Relaxed structures from a DFT study of CH3I adsorbed on Co/Si-terminated CoSi2(110)

They can include metastable forms and reference structures, such as a clean host or a free molecule. Learned potentials proposed many of the starting structures, and made any amorphous part.

A slab (CCo30H3ISi60), relaxed in rev-vdW-DF2 with the first 54 atoms held:
95
Lattice="11.3475 0 0 -3.7825 10.6985 0 0 0 25" pbc="T T F"
Co 0 0 6
Si 6.935 0.446 6
Si 9.456 1.337 6
Co 5.043 1.783 6
Si 0.63 2.229 6
Si 3.152 3.12 6
Co -1.261 3.566 6
Si 5.674 4.012 6
Si 8.195 4.904 6
Co 3.783 5.349 6
Si -0.63 5.795 6
Si 1.891 6.687 6
Co -2.522 7.132 6
Si 4.413 7.578 6
Si 6.935 8.47 6
Co 2.522 8.915 6
Si -1.891 9.361 6
Si 0.63 10.253 6
Si 1.261 0.446 7.891
Co 8.195 0.892 7.891
Si 3.783 1.337 7.891
Si 6.304 2.229 7.891
Co 1.891 2.675 7.891
Si 8.826 3.12 7.891
Si 0 4.012 7.891
Co 6.935 4.458 7.891
Si 2.522 4.904 7.891
Si 5.043 5.795 7.891
Co 0.63 6.241 7.891
Si 7.565 6.687 7.891
Si -1.261 7.578 7.891
Co 5.674 8.024 7.891
Si 1.261 8.47 7.891
Si 3.782 9.361 7.891
Co -0.63 9.807 7.891
Si 6.304 10.253 7.891
Co 0 0 9.783
Si 6.935 0.446 9.783
Si 9.456 1.337 9.783
Co 5.043 1.783 9.783
Si 0.63 2.229 9.783
Si 3.152 3.12 9.783
Co -1.261 3.566 9.783
Si 5.674 4.012 9.783
Si 8.195 4.904 9.783
Co 3.783 5.349 9.783
Si -0.63 5.795 9.783
Si 1.891 6.687 9.783
Co -2.522 7.132 9.783
Si 4.413 7.578 9.783
Si 6.935 8.47 9.783
Co 2.522 8.915 9.783
Si -1.891 9.361 9.783
Si 0.63 10.253 9.783
Co 8.201 0.897 11.637
Co 1.892 2.695 11.642
Co 6.916 4.464 11.611
Co 0.649 6.234 11.624
Co 5.675 8.005 11.616
Si 1.248 0.464 11.688
Si 3.783 1.345 11.682
Si 6.295 2.232 11.688
Si 8.823 3.142 11.697
Si -0.019 4.017 11.706
Si 7.575 6.68 11.705
Si -1.26 7.55 11.694
Si 1.278 8.463 11.688
Si 3.787 9.357 11.685
Co -0.638 9.802 11.685
Si 6.308 10.237 11.688
Si 2.563 4.924 11.757
Si 5.005 5.781 11.759
Co 11.332 0.001 13.548
Si 6.942 0.45 13.531
Si 9.448 1.359 13.528
Si 0.617 2.237 13.548
Si 3.132 3.093 13.531
Si -1.972 9.315 13.484
Si 0.707 10.274 13.488
Co 5.04 1.804 13.555
Co 10.069 3.602 13.572
Si 5.744 4.02 13.56
Si 8.107 4.858 13.579
Si -0.569 5.828 13.57
Si 1.836 6.69 13.553
Co 8.83 7.086 13.568
Si 4.483 7.62 13.551
Si 6.897 8.441 13.578
Co 2.549 8.897 13.556
Co 3.785 5.356 13.719
I 3.721 5.335 16.33
H 6.406 5.323 16.505
H 5.8 7.029 16.552
C 5.685 6.016 16.95
H 5.698 5.991 18.043

A slab (CCo30H3ISi60), relaxed in rev-vdW-DF2 with the first 54 atoms held:
95
Lattice="11.3475 0 0 -3.7825 10.6985 0 0 0 25" pbc="T T F"
Co 0 0 6
Si 6.935 0.446 6
Si 9.456 1.337 6
Co 5.043 1.783 6
Si 0.63 2.229 6
Si 3.152 3.12 6
Co -1.261 3.566 6
Si 5.674 4.012 6
Si 8.195 4.904 6
Co 3.783 5.349 6
Si -0.63 5.795 6
Si 1.891 6.687 6
Co -2.522 7.132 6
Si 4.413 7.578 6
Si 6.935 8.47 6
Co 2.522 8.915 6
Si -1.891 9.361 6
Si 0.63 10.253 6
Si 1.261 0.446 7.891
Co 8.195 0.892 7.891
Si 3.783 1.337 7.891
Si 6.304 2.229 7.891
Co 1.891 2.675 7.891
Si 8.826 3.12 7.891
Si 0 4.012 7.891
Co 6.935 4.458 7.891
Si 2.522 4.904 7.891
Si 5.043 5.795 7.891
Co 0.63 6.241 7.891
Si 7.565 6.687 7.891
Si -1.261 7.578 7.891
Co 5.674 8.024 7.891
Si 1.261 8.47 7.891
Si 3.782 9.361 7.891
Co -0.63 9.807 7.891
Si 6.304 10.253 7.891
Co 0 0 9.783
Si 6.935 0.446 9.783
Si 9.456 1.337 9.783
Co 5.043 1.783 9.783
Si 0.63 2.229 9.783
Si 3.152 3.12 9.783
Co -1.261 3.566 9.783
Si 5.674 4.012 9.783
Si 8.195 4.904 9.783
Co 3.783 5.349 9.783
Si -0.63 5.795 9.783
Si 1.891 6.687 9.783
Co -2.522 7.132 9.783
Si 4.413 7.578 9.783
Si 6.935 8.47 9.783
Co 2.522 8.915 9.783
Si -1.891 9.361 9.783
Si 0.63 10.253 9.783
Co 8.201 0.897 11.637
Co 1.892 2.695 11.641
Co 6.916 4.464 11.611
Co 0.649 6.233 11.624
Co 5.674 8.004 11.616
Si 1.248 0.464 11.688
Si 3.783 1.346 11.682
Si 6.296 2.232 11.688
Si 8.823 3.142 11.697
Si -0.019 4.016 11.706
Si 7.575 6.681 11.705
Si -1.26 7.55 11.694
Si 1.278 8.463 11.688
Si 3.787 9.357 11.685
Co -0.637 9.802 11.685
Si 6.307 10.238 11.688
Si 2.563 4.923 11.758
Si 5.005 5.781 11.759
Co 11.332 0.002 13.548
Si 6.943 0.451 13.532
Si 9.446 1.358 13.528
Si 0.619 2.238 13.549
Si 3.129 3.091 13.532
Si -1.973 9.316 13.483
Si 0.708 10.274 13.487
Co 5.04 1.804 13.555
Co 10.07 3.601 13.573
Si 5.745 4.02 13.56
Si 8.108 4.858 13.58
Si -0.57 5.827 13.57
Si 1.836 6.69 13.553
Co 8.831 7.087 13.568
Si 4.482 7.62 13.551
Si 6.897 8.442 13.578
Co 2.548 8.896 13.557
Co 3.785 5.355 13.719
I 3.723 5.326 16.331
H 6.409 5.353 16.498
H 5.777 7.049 16.56
C 5.679 6.031 16.949
H 5.694 5.997 18.041

A slab (CCo30H3ISi60), relaxed in rev-vdW-DF2 with the first 54 atoms held:
95
Lattice="11.3475 0 0 -3.7825 10.6985 0 0 0 25" pbc="T T F"
Co 0 0 6
Si 6.935 0.446 6
Si 9.456 1.337 6
Co 5.043 1.783 6
Si 0.63 2.229 6
Si 3.152 3.12 6
Co -1.261 3.566 6
Si 5.674 4.012 6
Si 8.195 4.904 6
Co 3.783 5.349 6
Si -0.63 5.795 6
Si 1.891 6.687 6
Co -2.522 7.132 6
Si 4.413 7.578 6
Si 6.935 8.47 6
Co 2.522 8.915 6
Si -1.891 9.361 6
Si 0.63 10.253 6
Si 1.261 0.446 7.891
Co 8.195 0.892 7.891
Si 3.783 1.337 7.891
Si 6.304 2.229 7.891
Co 1.891 2.675 7.891
Si 8.826 3.12 7.891
Si 0 4.012 7.891
Co 6.935 4.458 7.891
Si 2.522 4.904 7.891
Si 5.043 5.795 7.891
Co 0.63 6.241 7.891
Si 7.565 6.687 7.891
Si -1.261 7.578 7.891
Co 5.674 8.024 7.891
Si 1.261 8.47 7.891
Si 3.782 9.361 7.891
Co -0.63 9.807 7.891
Si 6.304 10.253 7.891
Co 0 0 9.783
Si 6.935 0.446 9.783
Si 9.456 1.337 9.783
Co 5.043 1.783 9.783
Si 0.63 2.229 9.783
Si 3.152 3.12 9.783
Co -1.261 3.566 9.783
Si 5.674 4.012 9.783
Si 8.195 4.904 9.783
Co 3.783 5.349 9.783
Si -0.63 5.795 9.783
Si 1.891 6.687 9.783
Co -2.522 7.132 9.783
Si 4.413 7.578 9.783
Si 6.935 8.47 9.783
Co 2.522 8.915 9.783
Si -1.891 9.361 9.783
Si 0.63 10.253 9.783
Co 1.896 2.68 11.636
Co 6.936 4.479 11.643
Co 0.612 6.247 11.611
Co 5.692 8.017 11.625
Co -0.63 9.788 11.616
Si 1.265 0.442 11.685
Co 8.188 0.887 11.685
Si 3.786 1.322 11.688
Si 6.291 2.247 11.688
Si 8.827 3.129 11.682
Si -0.008 4.015 11.688
Si 2.519 4.924 11.697
Si 5.024 5.8 11.706
Si 1.271 8.464 11.705
Si 3.783 9.333 11.694
Si 6.321 10.246 11.688
Si 7.606 6.707 11.757
Si -1.299 7.564 11.759
Si 6.853 0.401 13.484
Si 9.534 1.359 13.487
Co 5.027 1.785 13.548
Si 0.64 2.233 13.532
Si 3.141 3.14 13.529
Si 5.66 4.02 13.547
Si 8.177 4.877 13.53
Co -1.263 3.587 13.555
Co 3.765 5.384 13.572
Si -0.56 5.804 13.56
Si 1.804 6.641 13.579
Si 4.471 7.61 13.569
Si 6.88 8.473 13.552
Co 2.525 8.87 13.568
Si -1.821 9.404 13.551
Si 0.591 10.225 13.579
Co -3.755 10.68 13.556
Co -2.519 7.139 13.719
I 8.76 7.125 16.33
H 0.094 7.047 16.548
H -0.467 8.769 16.519
C -0.614 7.776 16.954
H -0.619 7.792 18.047

A slab (CCo30H3ISi60), relaxed in rev-vdW-DF2 with the first 54 atoms held:
95
Lattice="11.3475 0 0 -3.7825 10.6985 0 0 0 25" pbc="T T F"
Co 0 0 6
Si 6.935 0.446 6
Si 9.456 1.337 6
Co 5.043 1.783 6
Si 0.63 2.229 6
Si 3.152 3.12 6
Co -1.261 3.566 6
Si 5.674 4.012 6
Si 8.195 4.904 6
Co 3.783 5.349 6
Si -0.63 5.795 6
Si 1.891 6.687 6
Co -2.522 7.132 6
Si 4.413 7.578 6
Si 6.935 8.47 6
Co 2.522 8.915 6
Si -1.891 9.361 6
Si 0.63 10.253 6
Si 1.261 0.446 7.891
Co 8.195 0.892 7.891
Si 3.783 1.337 7.891
Si 6.304 2.229 7.891
Co 1.891 2.675 7.891
Si 8.826 3.12 7.891
Si 0 4.012 7.891
Co 6.935 4.458 7.891
Si 2.522 4.904 7.891
Si 5.043 5.795 7.891
Co 0.63 6.241 7.891
Si 7.565 6.687 7.891
Si -1.261 7.578 7.891
Co 5.674 8.024 7.891
Si 1.261 8.47 7.891
Si 3.782 9.361 7.891
Co -0.63 9.807 7.891
Si 6.304 10.253 7.891
Co 0 0 9.783
Si 6.935 0.446 9.783
Si 9.456 1.337 9.783
Co 5.043 1.783 9.783
Si 0.63 2.229 9.783
Si 3.152 3.12 9.783
Co -1.261 3.566 9.783
Si 5.674 4.012 9.783
Si 8.195 4.904 9.783
Co 3.783 5.349 9.783
Si -0.63 5.795 9.783
Si 1.891 6.687 9.783
Co -2.522 7.132 9.783
Si 4.413 7.578 9.783
Si 6.935 8.47 9.783
Co 2.522 8.915 9.783
Si -1.891 9.361 9.783
Si 0.63 10.253 9.783
Co 8.214 0.885 11.611
Co 1.89 2.654 11.642
Co 6.929 4.452 11.637
Co 5.673 8.043 11.616
Co -0.649 9.814 11.624
Si 3.801 1.333 11.706
Si 6.307 2.208 11.697
Si 8.834 3.117 11.688
Si -0.001 4.004 11.682
Si 2.535 4.886 11.688
Si 5.04 5.81 11.688
Co 0.637 6.246 11.685
Si 7.561 6.691 11.685
Si -1.278 7.585 11.688
Si 1.26 8.498 11.694
Si 3.772 9.367 11.705
Si 1.219 0.425 11.757
Si 6.343 10.267 11.759
Si 0.65 2.256 13.531
Si 3.165 3.112 13.548
Si 5.684 3.992 13.528
Si 8.187 4.899 13.531
Co 3.798 5.348 13.548
Si -0.708 5.774 13.487
Si 1.972 6.732 13.484
Si 7.022 0.491 13.579
Si 9.386 1.329 13.56
Co 5.06 1.749 13.572
Co 10.089 3.546 13.555
Co 8.799 7.151 13.556
Si 4.451 7.606 13.578
Si 6.865 8.427 13.551
Co 2.518 8.961 13.568
Si -1.836 9.358 13.553
Si 0.571 10.221 13.569
Co 7.562 10.691 13.719
I 0.061 0.014 16.331
H 8.724 0.025 16.508
H 5.547 9.017 16.544
C 5.662 10.027 16.948
H 5.651 10.046 18.041

A slab (CCo30H3ISi60), relaxed in rev-vdW-DF2 with the first 54 atoms held:
95
Lattice="11.3475 0 0 -3.7825 10.6985 0 0 0 25" pbc="T T F"
Co 0 0 6
Si 6.935 0.446 6
Si 9.456 1.337 6
Co 5.043 1.783 6
Si 0.63 2.229 6
Si 3.152 3.12 6
Co -1.261 3.566 6
Si 5.674 4.012 6
Si 8.195 4.904 6
Co 3.783 5.349 6
Si -0.63 5.795 6
Si 1.891 6.687 6
Co -2.522 7.132 6
Si 4.413 7.578 6
Si 6.935 8.47 6
Co 2.522 8.915 6
Si -1.891 9.361 6
Si 0.63 10.253 6
Si 1.261 0.446 7.891
Co 8.195 0.892 7.891
Si 3.783 1.337 7.891
Si 6.304 2.229 7.891
Co 1.891 2.675 7.891
Si 8.826 3.12 7.891
Si 0 4.012 7.891
Co 6.935 4.458 7.891
Si 2.522 4.904 7.891
Si 5.043 5.795 7.891
Co 0.63 6.241 7.891
Si 7.565 6.687 7.891
Si -1.261 7.578 7.891
Co 5.674 8.024 7.891
Si 1.261 8.47 7.891
Si 3.782 9.361 7.891
Co -0.63 9.807 7.891
Si 6.304 10.253 7.891
Co 0 0 9.783
Si 6.935 0.446 9.783
Si 9.456 1.337 9.783
Co 5.043 1.783 9.783
Si 0.63 2.229 9.783
Si 3.152 3.12 9.783
Co -1.261 3.566 9.783
Si 5.674 4.012 9.783
Si 8.195 4.904 9.783
Co 3.783 5.349 9.783
Si -0.63 5.795 9.783
Si 1.891 6.687 9.783
Co -2.522 7.132 9.783
Si 4.413 7.578 9.783
Si 6.935 8.47 9.783
Co 2.522 8.915 9.783
Si -1.891 9.361 9.783
Si 0.63 10.253 9.783
Co 8.214 0.885 11.611
Co 1.89 2.654 11.642
Co 6.929 4.452 11.637
Co 5.673 8.043 11.616
Co -0.649 9.814 11.624
Si 3.801 1.332 11.706
Si 6.307 2.208 11.697
Si 8.834 3.117 11.688
Si -0.001 4.004 11.682
Si 2.535 4.886 11.688
Si 5.04 5.81 11.688
Co 0.637 6.246 11.685
Si 7.56 6.691 11.685
Si -1.278 7.585 11.688
Si 1.26 8.498 11.694
Si 3.772 9.367 11.705
Si 1.219 0.425 11.757
Si 6.343 10.267 11.759
Si 0.651 2.256 13.531
Si 3.165 3.112 13.548
Si 5.684 3.991 13.528
Si 8.187 4.899 13.531
Co 3.798 5.348 13.548
Si -0.708 5.774 13.487
Si 1.973 6.732 13.484
Si 7.022 0.492 13.579
Si 9.386 1.329 13.559
Co 5.06 1.748 13.572
Co 10.09 3.546 13.555
Co 8.799 7.151 13.556
Si 4.451 7.606 13.578
Si 6.865 8.428 13.551
Co 2.518 8.961 13.568
Si -1.836 9.358 13.553
Si 0.57 10.22 13.57
Co 7.562 10.692 13.719
I 0.064 0.012 16.331
H 8.73 0.092 16.536
H 5.507 9.069 16.52
C 5.653 10.065 16.95
H 5.652 10.055 18.043
